Relaxed surfaces of PtTe (R-3m)

Miller indices refer to the conventional cell with roughly a = 4.0 Å, c = 20.0 Å. A slab's termination, or an adsorbate's site, needn't be the most stable one. Unless it was free, the lattice is the bulk crystal's, which may come from another functional.

A (0001) slab (4 Pt and 4 Te atoms), relaxed in RPBE:
8
Lattice="3.9643 0 0 -1.9821 3.4331 0 0 0 25.0266" pbc="T T F"
Te 0 0 6.875
Pt 0 2.289 8.154
Pt 1.982 1.144 9.692
Te 0 0 10.992
Te 0 2.289 14.035
Pt 1.982 1.144 15.335
Pt 0 0 16.872
Te 0 2.289 18.151

A (0001) slab with O added as an adsorbate (1 O, 12 Pt and 12 Te atoms), relaxed in RPBE with the first 12 atoms held:
25
Lattice="0 6.8663 0 -5.9464 3.4331 0 0 0 25.0266" pbc="T T F"
Te 0 0 5.625
Te -1.982 3.433 5.625
Te -3.964 6.866 5.625
Pt -3.964 2.289 6.904
Pt 0 2.289 6.904
Pt -1.982 5.722 6.904
Pt -1.982 1.144 8.442
Pt -3.964 4.578 8.442
Pt 0 4.578 8.442
Te 0 0 9.742
Te -1.982 3.433 9.742
Te -3.964 6.866 9.742
Te -3.964 2.289 12.976
Te 0 2.289 12.99
Te -1.982 5.722 12.976
Pt -1.977 1.148 14.261
Pt -3.97 4.581 14.261
Pt 0 4.571 14.261
Pt -2.022 3.456 15.815
Pt 0 6.82 15.815
Pt -3.924 6.889 15.815
Te 0 2.289 16.968
Te -3.964 2.289 17.141
Te -1.982 5.722 17.141
O 0 2.289 18.806

A (0001) slab with O added as an adsorbate (1 O, 12 Pt and 12 Te atoms), relaxed in RPBE with the first 12 atoms held:
25
Lattice="0 6.8663 0 -5.9464 3.4331 0 0 0 25.0266" pbc="T T F"
Te 0 0 5.625
Te -1.982 3.433 5.625
Te -3.964 6.866 5.625
Pt -3.964 2.289 6.904
Pt 0 2.289 6.904
Pt -1.982 5.722 6.904
Pt -1.982 1.144 8.442
Pt -3.964 4.578 8.442
Pt 0 4.578 8.442
Te 0 0 9.742
Te -1.982 3.433 9.742
Te -3.964 6.866 9.742
Te -4.054 2.34 12.982
Te -0.019 2.278 13.036
Te -1.982 5.743 13.036
Pt -2.038 1.177 14.239
Pt -0.028 4.533 14.338
Pt -3.94 4.624 14.338
Pt -0.019 0.011 15.687
Pt -2.017 3.404 15.871
Pt -3.956 6.911 15.871
Te -4.07 2.35 17.121
Te -0.241 2.135 17.258
Te -1.97 6.008 17.258
O -1.386 0.8 18.378

A (0001) slab with OH added as an adsorbate (1 H, 1 O, 12 Pt and 12 Te atoms), relaxed in RPBE with the first 12 atoms held:
26
Lattice="0 6.8663 0 -5.9464 3.4331 0 0 0 25.0266" pbc="T T F"
Te 0 0 5.625
Te -1.982 3.433 5.625
Te -3.964 6.866 5.625
Pt -3.964 2.289 6.904
Pt 0 2.289 6.904
Pt -1.982 5.722 6.904
Pt -1.982 1.144 8.442
Pt -3.964 4.578 8.442
Pt 0 4.578 8.442
Te 0 0 9.742
Te -1.982 3.433 9.742
Te -3.964 6.866 9.742
Te 0.001 2.303 13.117
Te -3.957 2.304 13.184
Te -1.98 5.729 13.185
Pt -1.963 1.161 14.446
Pt -3.981 4.601 14.449
Pt -5.938 8.007 14.445
Pt -2.054 3.49 16.002
Pt -3.885 6.923 16.02
Pt -5.944 10.222 16.019
Te -0.012 2.307 17.001
Te -3.955 2.307 17.371
Te -1.98 5.728 17.373
O -0.222 2.41 19.042
H -5.387 5.427 19.452

A (0001) slab with OH added as an adsorbate (1 H, 1 O, 12 Pt and 12 Te atoms), relaxed in RPBE with the first 12 atoms held:
26
Lattice="0 6.8663 0 -5.9464 3.4331 0 0 0 25.0266" pbc="T T F"
Te 0 0 5.625
Te -1.982 3.433 5.625
Te -3.964 6.866 5.625
Pt -3.964 2.289 6.904
Pt 0 2.289 6.904
Pt -1.982 5.722 6.904
Pt -1.982 1.144 8.442
Pt -3.964 4.578 8.442
Pt 0 4.578 8.442
Te 0 0 9.742
Te -1.982 3.433 9.742
Te -3.964 6.866 9.742
Te 0 2.33 12.869
Te -3.962 2.405 12.898
Te -1.984 5.838 12.898
Pt 0 4.65 14.105
Pt -2.012 1.252 14.21
Pt -3.935 4.685 14.21
Pt 0 0.06 15.64
Pt -1.955 3.524 15.754
Pt -3.992 6.957 15.754
Te -4.023 2.349 17.041
Te 0 2.302 17.005
Te -1.924 5.782 17.041
O 0 5.217 18.481
H 0 5.842 19.23

A (0001) slab (12 Pt and 12 Te atoms), relaxed in RPBE with the first 12 atoms held:
24
Lattice="0 6.8663 0 -5.9464 3.4331 0 0 0 25.0266" pbc="T T F"
Te 0 0 5.625
Te -1.982 3.433 5.625
Te -3.964 6.866 5.625
Pt -3.964 2.289 6.904
Pt 0 2.289 6.904
Pt -1.982 5.722 6.904
Pt -1.982 1.144 8.442
Pt -3.964 4.578 8.442
Pt 0 4.578 8.442
Te 0 0 9.742
Te -1.982 3.433 9.742
Te -3.964 6.866 9.742
Te -5.946 5.719 12.919
Te -1.981 5.719 12.918
Te -3.963 9.152 12.918
Pt -3.962 4.574 14.207
Pt -5.945 8.009 14.208
Pt -1.982 8.007 14.208
Pt -1.98 3.43 15.752
Pt -3.963 6.863 15.751
Pt -5.945 10.297 15.751
Te -5.945 5.719 17.037
Te -1.98 5.719 17.035
Te -3.963 9.152 17.035
